Relaxed surfaces of Co2P (Fm-3m)

Miller indices refer to the conventional cell with roughly a = 5.2 Å. A slab's termination, or an adsorbate's site, needn't be the most stable one. Unless it was free, the lattice is the bulk crystal's, which may come from another functional.

A (110) slab (8 Co and 4 P atoms), relaxed in RPBE:
12
Lattice="3.6706 0 0 0 5.191 0 0 0 19.5259" pbc="T T F"
P 0 0 7.013
Co 1.835 1.295 7.064
Co 1.835 3.896 7.064
Co 0 1.295 8.85
P 1.835 2.595 8.85
Co 0 3.896 8.85
P 0 0 10.676
Co 1.835 1.301 10.676
Co 1.835 3.89 10.676
Co 0 1.301 12.462
P 1.835 2.595 12.513
Co 0 3.89 12.462

A (110) slab with H added as an adsorbate (16 Co, 1 H and 8 P atoms), relaxed in RPBE with the first 12 atoms held:
25
Lattice="3.6706 5.191 0 -3.6706 5.191 0 0 0 19.5259" pbc="T T F"
P 0 0 5.763
Co -1.835 3.896 5.814
Co 1.835 3.896 5.814
P 0 5.191 5.763
Co -1.835 6.486 5.814
Co 1.835 6.486 5.814
Co 0 1.295 7.6
P -1.835 2.595 7.6
P 1.835 2.595 7.6
Co 0 3.896 7.6
Co 0 6.486 7.6
Co 0 9.087 7.6
Co -1.834 3.892 9.427
Co 1.836 3.892 9.427
P -3.669 5.191 9.434
P 0.001 5.191 9.427
Co -1.834 6.49 9.427
Co 1.836 6.49 9.427
Co 0.002 3.859 11.197
Co 0.002 6.523 11.197
Co 0.003 1.294 11.261
P -1.832 2.595 11.27
P -1.832 7.787 11.27
Co 0.003 9.087 11.261
H -3.665 5.191 12.269

A (110) slab with OH added as an adsorbate (16 Co, 1 H, 1 O and 8 P atoms), relaxed in RPBE with the first 12 atoms held:
26
Lattice="3.6706 5.191 0 -3.6706 5.191 0 0 0 19.5259" pbc="T T F"
P 0 0 5.763
Co -1.835 3.896 5.814
Co 1.835 3.896 5.814
P 0 5.191 5.763
Co -1.835 6.486 5.814
Co 1.835 6.486 5.814
Co 0 1.295 7.6
P -1.835 2.595 7.6
P 1.835 2.595 7.6
Co 0 3.896 7.6
Co 0 6.486 7.6
Co 0 9.087 7.6
Co -1.812 3.896 9.425
Co 1.81 3.89 9.427
P 0.004 5.191 9.45
P 3.667 5.191 9.421
Co -1.812 6.487 9.425
Co 1.81 6.493 9.427
Co -0.003 1.333 11.169
Co -0.003 9.052 11.169
P -1.832 2.608 11.254
P -1.832 7.775 11.254
Co 0.007 3.914 11.358
Co 0.007 6.47 11.357
O -0.031 5.192 12.813
H -0.868 5.192 13.309
